Relaxed crystal structures

La3InO6 (P21/c), relaxed in r2SCAN:
{"group": "P2_1/n", "cell": {"a": 5.885, "b": 6.137, "c": 8.662, "beta": 88.95}, "sites": [["In", "2a", 0, 0, 0], ["La", "2d", 0, 0, 0.5], ["La", "4e", 0.5191, 0.9483, 0.2491], ["O", "4e", 0.1387, 0.069, 0.2362], ["O", "4e", 0.705, 0.1844, 0.0693], ["O", "4e", 0.1785, 0.2962, 0.9227]]}

La3BiO6 (Cmc21), relaxed in r2SCAN:
{"group": "Cmc2_1", "cell": {"a": 9.456, "b": 11.914, "c": 6.107}, "sites": [["La", "4a", 0, 0.1015, 0], ["La", "8b", 0.1967, 0.3926, 0.0435], ["Bi", "4a", 0, 0.3265, 0.5675], ["O", "4a", 0, 0.2791, 0.1611], ["O", "4a", 0, 0.4728, 0.7907], ["O", "8b", 0.1619, 0.0135, 0.27], ["O", "8b", 0.1593, 0.2402, 0.7462]]}

La3AuO6 (P21/c), relaxed in r2SCAN:
{"group": "P2_1/n", "cell": {"a": 5.338, "b": 5.831, "c": 10.805, "beta": 86.05}, "sites": [["Au", "2a", 0, 0, 0], ["La", "2d", 0, 0, 0.5], ["La", "4e", 0.537, 0.9423, 0.2525], ["O", "4e", 0.1428, 0.0843, 0.2939], ["O", "4e", 0.7474, 0.2005, 0.0975], ["O", "4e", 0.1776, 0.2666, 0.9151]]}

La3YO6 (P-3m1), relaxed in r2SCAN:
{"group": "P-3m1", "cell": {"a": 7.74, "c": 6.074}, "sites": [["La", "6i", 0.168, 0.832, 0.2423], ["Y", "2d", "1/3", "2/3", 0.7354], ["O", "6i", 0.1722, 0.8278, 0.6494], ["O", "2d", "1/3", "2/3", 0.3619], ["O", "1a", 0, 0, 0], ["O", "3e", 0.5, 0, 0]]}

La3YO6 (P-3m1), no spin, relaxed in r2SCAN:
{"group": "P-3m1", "cell": {"a": 7.741, "c": 6.069}, "sites": [["La", "6i", 0.168, 0.832, 0.2422], ["Y", "2d", "1/3", "2/3", 0.7355], ["O", "1a", 0, 0, 0], ["O", "2d", "1/3", "2/3", 0.3618], ["O", "3e", 0.5, 0, 0], ["O", "6i", 0.1722, 0.8278, 0.6496]]}

La3YO6 (C2/m), relaxed in r2SCAN:
{"group": "C2/m", "cell": {"a": 13.432, "b": 7.755, "c": 6.028, "beta": 90.08}, "sites": [["Y", "4i", 0.0779, 0, 0.2528], ["La", "4i", 0.5861, 0, 0.2481], ["La", "8j", 0.3344, 0.2572, 0.2428], ["O", "4g", 0, 0.2214, 0], ["O", "4i", 0.246, 0, -0.0168], ["O", "4i", 0.0789, 0, 0.6342], ["O", "4i", 0.5827, 0, 0.6529], ["O", "8j", 0.1636, 0.241, 0.3475]]}

Zn3WO6 (R-3), relaxed in r2SCAN:
{"group": "R-3", "cell": {"a": 8.673, "c": 10.177}, "sites": [["Zn", "18f", 0.0403, 0.2723, 0.2117], ["W", "3a", 0, 0, 0], ["W", "3b", 0, 0, 0.5], ["O", "18f", 0.0073, 0.1811, 0.8869], ["O", "18f", 0.0211, 0.1939, 0.3959]]}

Mg3WO6 (R-3), no spin, relaxed in r2SCAN:
{"group": "R-3", "cell": {"a": 8.606, "c": 10.143}, "sites": [["Mg", "18f", 0.0424, 0.2697, 0.2074], ["W", "3a", 0, 0, 0], ["W", "3b", 0, 0, 0.5], ["O", "18f", 0.0212, 0.1865, 0.8856], ["O", "18f", 0.0248, 0.1982, 0.3973]]}

La3YO6 (C2/m), relaxed in r2SCAN:
{"group": "C2/m", "cell": {"a": 14.619, "b": 3.707, "c": 14.03, "beta": 122.12}, "sites": [["La", "4i", 0.8548, 0, 0.9779], ["La", "4i", 0.598, 0, 0.2314], ["La", "4i", 0.6298, 0, 0.4926], ["Y", "4i", 0.888, 0, 0.2607], ["O", "4i", 0.3695, 0, 0.1236], ["O", "4i", 0.0647, 0, 0.3377], ["O", "4i", 0.4222, 0, 0.3694], ["O", "4i", 0.7092, 0, 0.1462], ["O", "4i", 0.0423, 0, 0.1122], ["O", "4i", 0.7608, 0, 0.4117]]}

La3InO6 (R-3), relaxed in r2SCAN:
{"group": "R-3", "cell": {"a": 10.115, "c": 11.43}, "sites": [["La", "18f", 0.0407, 0.2668, 0.2032], ["In", "3a", 0, 0, 0], ["In", "3b", 0, 0, 0.5], ["O", "18f", 0.0277, 0.1852, 0.8837], ["O", "18f", 0.0316, 0.2068, 0.4041]]}

La3InO6 (Ia-3), relaxed in r2SCAN:
{"group": "Ia-3", "cell": {"a": 11.086}, "sites": [["In", "8b", 0.25, 0.25, 0.25], ["La", "24d", 0.9676, 0, 0.25], ["O", "48e", 0.3829, 0.1582, 0.3756]]}

La3InO6 (R3), relaxed in r2SCAN:
{"group": "R3", "cell": {"a": 6.055, "c": 15.25}, "sites": [["In", "3a", 0, 0, 0.159], ["La", "3a", 0, 0, 0.3811], ["La", "3a", 0, 0, 0.6506], ["La", "3a", 0, 0, 0.8791], ["O", "9b", 0.2699, -0.0144, 0.257], ["O", "9b", 0.6792, 0.9604, 0.7611]]}
